Relaxed structures: AgCr4MnSe8

Biaxial strain was applied to AgCr4MnSe8 in the (001) plane. Positive strain is tensile. The atoms and the rest of the lattice relaxed, so that the only stress is the imposed one.

AgCr4MnSe8 (F-43m), -0.8% biaxial strain in the (001) plane, spin-polarized, relaxed in PBEsol (VASP):
{"group": "I-4m2", "cell": {"a": 7.362, "c": 10.604}, "sites": [["Ag", "2a", 0, 0, 0], ["Cr", "8i", 0, 0.253, 0.3734], ["Mn", "2d", 0, 0.5, 0.75], ["Se", "8i", 0, 0.2329, 0.613], ["Se", "8i", 0, 0.2741, 0.1406]]}

AgCr4MnSe8 (F-43m), -1.6% biaxial strain in the (001) plane, spin-polarized, relaxed in PBEsol (VASP):
{"group": "I-4m2", "cell": {"a": 7.302, "c": 10.712}, "sites": [["Ag", "2a", 0, 0, 0], ["Cr", "8i", 0, 0.2529, 0.3734], ["Mn", "2d", 0, 0.5, 0.75], ["Se", "8i", 0, 0.2354, 0.6108], ["Se", "8i", 0, 0.2715, 0.1428]]}

AgCr4MnSe8 (F-43m), -2.4% biaxial strain in the (001) plane, spin-polarized, relaxed in PBEsol (VASP):
{"group": "I-4m2", "cell": {"a": 7.243, "c": 10.823}, "sites": [["Ag", "2a", 0, 0, 0], ["Cr", "8i", 0, 0.2529, 0.3734], ["Mn", "2d", 0, 0.5, 0.75], ["Se", "8i", 0, 0.238, 0.6086], ["Se", "8i", 0, 0.2688, 0.145]]}

AgCr4MnSe8 (F-43m), -2.4% biaxial strain in the (001) plane, other dimensions held, spin-polarized, relaxed in PBEsol (VASP):
{"group": "I-4m2", "cell": {"a": 7.243, "c": 10.495}, "sites": [["Ag", "2a", 0, 0, 0], ["Cr", "8i", 0, 0.2526, 0.3737], ["Mn", "2d", 0, 0.5, 0.75], ["Se", "8i", 0, 0.2351, 0.6127], ["Se", "8i", 0, 0.2721, 0.141]]}
